Relaxed structures: Li4ZrS4

In Li4ZrS4, every Zr atom was replaced by Ti, Sn or Hf. Each began in the structure of Li4ZrS4, and the atoms and the lattice relaxed within its symmetry.

Li4ZrS4 (I-42m), relaxed in PBEsol (VASP):
{"group": "I-42m", "cell": {"a": 5.983, "c": 10.777}, "sites": [["Li", "4c", 0, 0.5, 0], ["Li", "4e", 0, 0, 0.2868], ["S", "8i", 0.2305, 0.2305, 0.1252], ["Zr", "2a", 0, 0, 0]]}

Li4ZrS4 (I-42m), relaxed in LDA (GPAW):
{"group": "I-42m", "cell": {"a": 5.917, "c": 10.581}, "sites": [["Li", "4c", 0, 0.5, 0], ["Li", "4e", 0, 0, 0.288], ["S", "8i", 0.2311, 0.2311, 0.1265], ["Zr", "2a", 0, 0, 0]]}

Li4ZrS4 (I-42m), relaxed in WC (SIESTA):
{"group": "I-42m", "cell": {"a": 6.046, "c": 10.748}, "sites": [["Li", "4c", 0, 0.5, 0], ["Li", "4e", 0, 0, 0.2904], ["S", "8i", 0.2287, 0.2287, 0.1257], ["Zr", "2a", 0, 0, 0]]}

Li4TiS4 (I-42m), relaxed in PBEsol (VASP):
{"group": "I-42m", "cell": {"a": 5.83, "c": 10.556}, "sites": [["Li", "4c", 0, 0.5, 0], ["Li", "4e", 0, 0, 0.2844], ["S", "8i", 0.2218, 0.2218, 0.1225], ["Ti", "2a", 0, 0, 0]]}

Li4TiS4 (I-42m), relaxed in LDA (GPAW):
{"group": "I-42m", "cell": {"a": 5.765, "c": 10.355}, "sites": [["Li", "4c", 0, 0.5, 0], ["Li", "4e", 0, 0, 0.2862], ["S", "8i", 0.2228, 0.2228, 0.1241], ["Ti", "2a", 0, 0, 0]]}

Li4TiS4 (I-42m), relaxed in r2SCAN (GPAW):
{"group": "I-42m", "cell": {"a": 5.885, "c": 10.736}, "sites": [["Li", "4c", 0, 0.5, 0], ["Li", "4e", 0, 0, 0.2835], ["S", "8i", 0.2211, 0.2211, 0.1209], ["Ti", "2a", 0, 0, 0]]}

Li4TiS4 (I-42m), relaxed in WC (SIESTA):
{"group": "I-42m", "cell": {"a": 5.89, "c": 10.524}, "sites": [["Li", "4c", 0, 0.5, 0], ["Li", "4e", 0, 0, 0.2883], ["S", "8i", 0.2203, 0.2203, 0.1232], ["Ti", "2a", 0, 0, 0]]}

Li4SnS4 (I-42m), relaxed in LDA (GPAW):
{"group": "I-42m", "cell": {"a": 6.006, "c": 9.975}, "sites": [["Li", "4c", 0, 0.5, 0], ["Li", "4e", 0, 0, 0.3029], ["S", "8i", 0.2254, 0.2254, 0.1377], ["Sn", "2a", 0, 0, 0]]}

Li4SnS4 (I-42m), relaxed in r2SCAN (GPAW):
{"group": "I-42m", "cell": {"a": 6.057, "c": 10.725}, "sites": [["Li", "4c", 0, 0.5, 0], ["Li", "4e", 0, 0, 0.2885], ["S", "8i", 0.2248, 0.2248, 0.129], ["Sn", "2a", 0, 0, 0]]}

Li4SnS4 (I-42m), relaxed in HSE06 (VASP):
{"group": "I-42m", "cell": {"a": 6.013, "c": 10.846}, "sites": [["Li", "4c", 0, 0.5, 0], ["Li", "4e", 0, 0, 0.2831], ["S", "8i", 0.2253, 0.2253, 0.1277], ["Sn", "2a", 0, 0, 0]]}

Li4SnS4 (I-42m), relaxed in WC (SIESTA):
{"group": "I-42m", "cell": {"a": 6.136, "c": 10.215}, "sites": [["Li", "4c", 0, 0.5, 0], ["Li", "4e", 0, 0, 0.3034], ["S", "8i", 0.224, 0.224, 0.1373], ["Sn", "2a", 0, 0, 0]]}

Li4HfS4 (I-42m), relaxed in PBEsol (VASP) (doubtful):
{"group": "I-42m", "cell": {"a": 5.961, "c": 10.756}, "sites": [["Hf", "2a", 0, 0, 0], ["Li", "4c", 0, 0.5, 0], ["Li", "4e", 0, 0, 0.2864], ["S", "8i", 0.2289, 0.2289, 0.1248]]}

Li4HfS4 (I-42m), relaxed in LDA (GPAW):
{"group": "I-42m", "cell": {"a": 5.899, "c": 10.57}, "sites": [["Hf", "2a", 0, 0, 0], ["Li", "4c", 0, 0.5, 0], ["Li", "4e", 0, 0, 0.2876], ["S", "8i", 0.2298, 0.2298, 0.1263]]}

Li4HfS4 (I-42m), relaxed in r2SCAN (GPAW):
{"group": "I-42m", "cell": {"a": 6.018, "c": 10.938}, "sites": [["Hf", "2a", 0, 0, 0], ["Li", "4c", 0, 0.5, 0], ["Li", "4e", 0, 0, 0.286], ["S", "8i", 0.228, 0.228, 0.1231]]}

Li4HfS4 (I-42m), relaxed in HSE06 (VASP):
{"group": "I-42m", "cell": {"a": 5.981, "c": 10.955}, "sites": [["Hf", "2a", 0, 0, 0], ["Li", "4c", 0, 0.5, 0], ["Li", "4e", 0, 0, 0.2837], ["S", "8i", 0.2283, 0.2283, 0.1226]]}

Li4HfS4 (I-42m), relaxed in WC (SIESTA):
{"group": "I-42m", "cell": {"a": 6.02, "c": 10.727}, "sites": [["Hf", "2a", 0, 0, 0], ["Li", "4c", 0, 0.5, 0], ["Li", "4e", 0, 0, 0.2896], ["S", "8i", 0.227, 0.227, 0.1254]]}
